Relaxed structures: Sc2SiGeSe6

Biaxial strain was applied to Sc2SiGeSe6 in the (0001) plane. Positive strain is tensile. The atoms and the rest of the lattice relaxed, so that the only stress is the imposed one.

Sc2SiGeSe6 (R3), relaxed in LDA (GPAW):
{"group": "R3", "cell": {"a": 6.427, "c": 19.28}, "sites": [["Ge", "3a", 0, 0, 0.5576], ["Sc", "3a", 0, 0, 0.1669], ["Sc", "3a", 0, 0, 0.8344], ["Se", "9b", 0.0008, 0.3449, 0.4118], ["Se", "9b", 0.0233, 0.6894, 0.9223], ["Si", "3a", 0, 0, 0.4388]]}

Sc2SiGeSe6 (R3), -1.5% biaxial strain in the (0001) plane, relaxed in r2SCAN+D3(BJ) (our DFT code):
{"group": "R3", "cell": {"a": 6.427, "c": 20.1}, "sites": [["Ge", "3a", 0, 0, 0.5554], ["Sc", "3a", 0, 0, 0.167], ["Sc", "3a", 0, 0, 0.8343], ["Se", "9b", 0.0008, 0.3425, 0.4137], ["Se", "9b", 0.0204, 0.6865, 0.9204], ["Si", "3a", 0, 0, 0.4412]]}

Sc2SiGeSe6 (R3), -1.5% biaxial strain in the (0001) plane, relaxed in rVV10 (our DFT code):
{"group": "R3", "cell": {"a": 6.521, "c": 20.127}, "sites": [["Ge", "3a", 0, 0, 0.5561], ["Sc", "3a", 0, 0, 0.1671], ["Sc", "3a", 0, 0, 0.8344], ["Se", "9b", 0.0007, 0.3439, 0.4125], ["Se", "9b", 0.0239, 0.6902, 0.9216], ["Si", "3a", 0, 0, 0.4401]]}

Sc2SiGeSe6 (R3), -1.5% biaxial strain in the (0001) plane, relaxed in LDA (GPAW):
{"group": "R3", "cell": {"a": 6.331, "c": 19.483}, "sites": [["Ge", "3a", 0, 0, 0.443], ["Sc", "3a", 0, 0, 0.1656], ["Sc", "3a", 0, 0, 0.8331], ["Se", "9b", 0.0006, 0.6414, 0.4105], ["Se", "9b", 0.0146, 0.3342, 0.9221], ["Si", "3a", 0, 0, 0.5607]]}

Sc2SiGeSe6 (R3), -1.5% biaxial strain in the (0001) plane, relaxed in HSE06+D3(BJ) (our DFT code):
{"group": "R3", "cell": {"a": 6.346, "c": 19.509}, "sites": [["Ge", "3a", 0, 0, 0.4429], ["Sc", "3a", 0, 0, 0.1658], ["Sc", "3a", 0, 0, 0.8333], ["Se", "9b", 0.0008, 0.6448, 0.4102], ["Se", "9b", 0.0116, 0.3344, 0.9225], ["Si", "3a", 0, 0, 0.5601]]}

Sc2SiGeSe6 (R3), -3% biaxial strain in the (0001) plane, relaxed in r2SCAN+D3(BJ) (our DFT code):
{"group": "R3", "cell": {"a": 6.33, "c": 20.285}, "sites": [["Ge", "3a", 0, 0, 0.5548], ["Sc", "3a", 0, 0, 0.167], ["Sc", "3a", 0, 0, 0.8343], ["Se", "9b", 0.0008, 0.3454, 0.4132], ["Se", "9b", 0.0228, 0.689, 0.9209], ["Si", "3a", 0, 0, 0.4416]]}

Sc2SiGeSe6 (R3), -3% biaxial strain in the (0001) plane, relaxed in rVV10 (our DFT code):
{"group": "R3", "cell": {"a": 6.421, "c": 20.333}, "sites": [["Ge", "3a", 0, 0, 0.5555], ["Sc", "3a", 0, 0, 0.1671], ["Sc", "3a", 0, 0, 0.8345], ["Se", "9b", 0.0008, 0.3468, 0.4121], ["Se", "9b", 0.0262, 0.6924, 0.922], ["Si", "3a", 0, 0, 0.4405]]}

Sc2SiGeSe6 (R3), -3% biaxial strain in the (0001) plane, relaxed in LDA (GPAW):
{"group": "R3", "cell": {"a": 6.235, "c": 19.687}, "sites": [["Ge", "3a", 0, 0, 0.4437], ["Sc", "3a", 0, 0, 0.1655], ["Sc", "3a", 0, 0, 0.8331], ["Se", "9b", 0.0007, 0.6387, 0.4099], ["Se", "9b", 0.0177, 0.3342, 0.9226], ["Si", "3a", 0, 0, 0.5601]]}

Sc2SiGeSe6 (R3), -3% biaxial strain in the (0001) plane, relaxed in HSE06+D3(BJ) (our DFT code):
{"group": "R3", "cell": {"a": 6.25, "c": 19.685}, "sites": [["Ge", "3a", 0, 0, 0.5565], ["Sc", "3a", 0, 0, 0.1667], ["Sc", "3a", 0, 0, 0.8343], ["Se", "9b", 0.0011, 0.3479, 0.4104], ["Se", "9b", 0.0252, 0.6911, 0.9237], ["Si", "3a", 0, 0, 0.4403]]}

Sc2SiGeSe6 (R3), -4.5% biaxial strain in the (0001) plane, relaxed in r2SCAN+D3(BJ) (our DFT code):
{"group": "R3", "cell": {"a": 6.232, "c": 20.469}, "sites": [["Ge", "3a", 0, 0, 0.5543], ["Sc", "3a", 0, 0, 0.167], ["Sc", "3a", 0, 0, 0.8343], ["Se", "9b", 0.0007, 0.3484, 0.4127], ["Se", "9b", 0.0254, 0.6915, 0.9214], ["Si", "3a", 0, 0, 0.442]]}

Sc2SiGeSe6 (R3), -4.5% biaxial strain in the (0001) plane, relaxed in rVV10 (our DFT code):
{"group": "R3", "cell": {"a": 6.322, "c": 20.538}, "sites": [["Ge", "3a", 0, 0, 0.5548], ["Sc", "3a", 0, 0, 0.1671], ["Sc", "3a", 0, 0, 0.8345], ["Se", "9b", 0.0008, 0.3498, 0.4117], ["Se", "9b", 0.0286, 0.6947, 0.9225], ["Si", "3a", 0, 0, 0.441]]}

Sc2SiGeSe6 (R3), -4.5% biaxial strain in the (0001) plane, relaxed in LDA (GPAW):
{"group": "R3", "cell": {"a": 6.138, "c": 19.895}, "sites": [["Ge", "3a", 0, 0, 0.4443], ["Sc", "3a", 0, 0, 0.1655], ["Sc", "3a", 0, 0, 0.8331], ["Se", "9b", 0.0008, 0.636, 0.4094], ["Se", "9b", 0.0208, 0.3343, 0.923], ["Si", "3a", 0, 0, 0.5597]]}

Sc2SiGeSe6 (R3), -4.5% biaxial strain in the (0001) plane, relaxed in HSE06+D3(BJ) (our DFT code):
{"group": "R3", "cell": {"a": 6.153, "c": 19.855}, "sites": [["Ge", "3a", 0, 0, 0.556], ["Sc", "3a", 0, 0, 0.1667], ["Sc", "3a", 0, 0, 0.8344], ["Se", "9b", 0.0012, 0.351, 0.4099], ["Se", "9b", 0.028, 0.6938, 0.9243], ["Si", "3a", 0, 0, 0.4406]]}

Sc2SiGeSe6 (R3), -4.5% biaxial strain in the (0001) plane, other dimensions held, relaxed in r2SCAN+D3(BJ) (our DFT code):
{"group": "R3", "cell": {"a": 6.232, "c": 19.914}, "sites": [["Ge", "3a", 0, 0, 0.5557], ["Sc", "3a", 0, 0, 0.1669], ["Sc", "3a", 0, 0, 0.8344], ["Se", "9b", 0.0011, 0.3486, 0.4108], ["Se", "9b", 0.0255, 0.6914, 0.9233], ["Si", "3a", 0, 0, 0.4405]]}

Sc2SiGeSe6 (R3), -4.5% biaxial strain in the (0001) plane, other dimensions held, relaxed in rVV10 (our DFT code):
{"group": "R3", "cell": {"a": 6.322, "c": 19.921}, "sites": [["Ge", "3a", 0, 0, 0.5563], ["Sc", "3a", 0, 0, 0.1669], ["Sc", "3a", 0, 0, 0.8347], ["Se", "9b", 0.0012, 0.35, 0.4097], ["Se", "9b", 0.0286, 0.6945, 0.9245], ["Si", "3a", 0, 0, 0.4394]]}

Sc2SiGeSe6 (R3), -4.5% biaxial strain in the (0001) plane, other dimensions held, relaxed in LDA (GPAW):
{"group": "R3", "cell": {"a": 6.138, "c": 19.281}, "sites": [["Ge", "3a", 0, 0, 0.4427], ["Sc", "3a", 0, 0, 0.1652], ["Sc", "3a", 0, 0, 0.8334], ["Se", "9b", 0.0012, 0.6363, 0.4072], ["Se", "9b", 0.0212, 0.3349, 0.9252], ["Si", "3a", 0, 0, 0.5614]]}

Sc2SiGeSe6 (R3), -4.5% biaxial strain in the (0001) plane, other dimensions held, relaxed in HSE06+D3(BJ) (our DFT code):
{"group": "R3", "cell": {"a": 6.153, "c": 19.34}, "sites": [["Ge", "3a", 0, 0, 0.5573], ["Sc", "3a", 0, 0, 0.1665], ["Sc", "3a", 0, 0, 0.8345], ["Se", "9b", 0.0017, 0.3514, 0.4082], ["Se", "9b", 0.0281, 0.6935, 0.926], ["Si", "3a", 0, 0, 0.4392]]}
